Relaxed structures: Ama2 Sr2SnS4(010) on Amm2 BaTiO3(010)

1 cell of Sr2SnS4(010) on 3 of BaTiO3(010), with [001] along [10-1]; the film is strained by −2.2% and −4.8% in the plane and +3.2% along its normal. The learned potential PET-MAD placed the film on the substrate, for up to three pairs of terminations. DFT then relaxed up to 6 Å on each side of the interface, with the rest of the substrate held and the rest of the film rigid, and the same atoms of each slab alone.

The interface (21 Ba, 63 O, 32 S, 8 Sn, 16 Sr and 21 Ti atoms), relaxed in r2SCAN+rVV10:
161
Lattice="3.9716 5.6833 0 -7.9432 5.6833 0 0 0 56" pbc="T T F"
O -5.959 7.101 7.422
O -1.988 7.101 7.422
O 1.984 7.101 7.422
Ba 0.003 0.006 8.482
Ba -3.968 5.689 8.482
Ba 0.003 5.689 8.482
O -3.977 3.015 8.579
O -0.005 3.015 8.579
O -3.977 8.698 8.579
Ti -1.976 2.628 8.665
Ti -5.948 8.311 8.665
Ti -1.976 8.311 8.665
O -5.961 4.432 9.965
O -1.989 4.432 9.965
O 1.982 4.432 9.965
O -1.985 1.513 10.085
O -5.957 7.196 10.085
O -1.985 7.196 10.085
O -0.003 0.065 11.414
Ti -5.951 5.599 11.411
Ti -1.98 5.599 11.411
Ti 1.992 5.599 11.411
O -3.975 5.748 11.414
O -0.003 5.748 11.414
Ba -3.969 2.854 11.464
Ba 0.003 2.854 11.464
Ba -3.969 8.537 11.464
O -5.957 4.354 12.828
O -1.986 4.354 12.828
O 1.986 4.354 12.828
O -1.986 1.513 12.874
O -5.957 7.196 12.874
O -1.986 7.196 12.874
Ba 0 0.007 14.268
Ti -1.986 2.783 14.268
O -3.972 2.919 14.268
O 0 2.919 14.268
Ba -3.972 5.691 14.268
Ba 0 5.691 14.268
Ti -5.957 8.466 14.268
Ti -1.986 8.466 14.268
O -3.972 8.603 14.268
O -1.986 1.513 15.662
O -5.957 4.354 15.709
O -1.986 4.354 15.709
O 1.986 4.354 15.709
O -5.957 7.196 15.662
O -1.986 7.196 15.662
O 0 0.078 17.102
Ba -3.972 2.849 17.102
Ba 0 2.849 17.102
Ti -5.957 5.625 17.102
Ti -1.986 5.625 17.102
Ti 1.986 5.625 17.102
O -3.972 5.761 17.102
O 0 5.761 17.102
Ba -3.972 8.532 17.102
O -1.986 1.513 18.543
O -5.957 4.354 18.496
O -1.986 4.354 18.496
O 1.986 4.354 18.496
O -5.957 7.196 18.543
O -1.986 7.196 18.543
Ba 0 0.007 19.937
Ti -1.986 2.783 19.937
O -3.972 2.919 19.937
O 0 2.919 19.937
Ba -3.972 5.691 19.937
Ba 0 5.691 19.937
Ti -5.957 8.466 19.937
Ti -1.986 8.466 19.937
O -3.972 8.603 19.937
O -1.978 1.543 21.311
O -5.969 7.177 21.343
O -2.002 7.221 21.316
O -5.964 4.335 21.435
O 1.984 4.34 21.374
O -1.998 4.371 21.389
Ba -3.905 2.858 22.709
Ba 0.019 2.885 22.742
O -0.006 5.784 22.715
O -0.009 0.037 22.768
Ti -5.951 5.644 22.756
Ti -1.867 5.62 22.808
Ti 2.004 5.594 22.823
O -4.064 5.773 22.817
Ba -4 8.54 22.776
O 1.976 4.38 24.145
O -2.019 7.189 24.128
O -1.837 1.524 24.172
O -2.033 4.412 24.176
O -6.092 7.161 24.222
O -5.993 4.384 24.35
Ti -1.744 8.427 25.407
Ti -1.864 2.738 25.514
Ba -3.927 5.759 25.543
Ti 1.832 2.668 25.614
O -3.884 2.956 25.559
O -0.027 3.287 25.667
Ba 3.879 5.581 25.652
O -4.251 8.651 25.743
O -1.76 1.678 26.931
O -2.056 7.579 26.918
O -6.242 7.182 26.985
Ba 0.003 6.016 27.288
Sr -4.053 7.905 28.251
S -2.903 5.173 28.474
S 2.451 4.642 28.565
Sr -0.237 1.624 28.943
S 0.859 7.299 30.131
Sn -3.947 3.858 30.163
S -2.349 9.379 30.212
S -5.57 7.162 30.66
Sn 1.866 3.803 30.839
S -0.494 3.9 30.802
Sr -1.741 6.628 31.227
S -3.432 4.736 32.342
S 2.813 5.108 32.546
Sr -2.047 2.276 33.11
Sr -6.19 5.071 33.065
S -1.05 8.007 33.792
S 0.639 1.87 33.934
Sr 2.047 3.898 35.191
S -1.169 4.423 35.538
S -4.342 6.673 35.548
Sn -1.964 6.67 35.523
Sn 0.02 0.987 36.107
S 1.614 6.67 36.081
S -3.153 10.107 36.091
Sr -3.913 3.899 36.435
S -1.346 7.554 37.697
S 0.937 2.323 37.837
Sr -0.108 5.08 38.479
Sr -4.081 7.922 38.48
S -3.036 5.165 39.122
S 2.625 4.712 39.264
Sr 0.061 1.057 40.521
Sn -3.95 3.829 40.853
S 0.817 7.264 40.868
S -2.356 9.515 40.878
S -0.371 3.829 41.411
Sn 2.006 3.829 41.437
S -5.139 7.266 41.421
Sr -1.928 6.74 41.765
S -3.332 4.712 43.027
S 2.923 5.165 43.167
Sr -2.13 2.221 43.809
Sr -6.06 5.183 43.765
S -1.077 8.014 44.522
S 0.601 2.002 44.56
Sr 2.36 3.776 45.819
S -4.44 6.639 45.913
S -1.384 4.404 46.246
Sn -2.128 6.685 46.222
Sn 0.181 1.178 46.808
S 1.739 6.655 46.778
S -3.052 10.28 46.778
Sr -4.198 3.849 46.997
S 1.219 2.559 48.424
S -1.63 7.441 48.473
Sr 0.082 5.171 48.585

The strained slab of Ama2 Sr2SnS4(010) alone (32 S, 8 Sn and 16 Sr atoms), relaxed in r2SCAN+rVV10:
56
Lattice="3.9716 5.6833 0 -7.9432 5.6833 0 0 0 33.6" pbc="T T F"
Sr -3.89 8.009 6.695
S 2.34 4.598 6.805
S -2.757 5.394 6.853
Sr -0.229 1.007 8.274
Sn -3.791 4.015 8.471
S 0.917 7.433 8.495
S -2.235 9.492 8.505
S -5.359 7.242 9.031
Sn 1.842 3.841 9.057
S -0.469 3.794 9.367
Sr -1.611 6.61 9.459
S -3.376 4.842 10.719
S 2.892 5.172 10.754
Sr -2.087 2.342 11.511
Sr -6.107 5.054 11.463
S -1.047 8.002 12.111
S 0.641 1.866 12.253
Sr 2.049 3.894 13.511
Sn -1.961 6.666 13.842
S -1.166 4.418 13.857
S -4.34 6.668 13.867
Sn 0.023 0.982 14.427
S 1.617 6.666 14.401
S -3.151 10.102 14.41
Sr -3.911 3.894 14.754
S -1.343 7.549 16.017
S 0.939 2.319 16.156
Sr -0.106 5.076 16.798
Sr -4.079 7.917 16.8
S -3.033 5.16 17.441
S 2.627 4.707 17.583
Sr 0.063 1.052 18.841
Sn -3.947 3.824 19.172
S 0.82 7.26 19.187
S -2.354 9.51 19.197
S -0.369 3.824 19.731
S -5.137 7.261 19.74
Sn 2.009 3.824 19.757
Sr -1.925 6.736 20.084
S -3.329 4.707 21.347
S 2.925 5.16 21.486
Sr -2.128 2.216 22.128
Sr -6.058 5.178 22.085
S -1.074 8.009 22.842
S 0.603 1.997 22.879
Sr 2.362 3.771 24.138
S -4.438 6.634 24.233
Sn -2.126 6.68 24.541
S -1.382 4.399 24.565
Sn 0.184 1.173 25.127
S 1.741 6.651 25.097
S -3.05 10.275 25.098
Sr -4.196 3.844 25.317
S 1.221 2.554 26.743
S -1.628 7.436 26.792
Sr 0.085 5.166 26.905
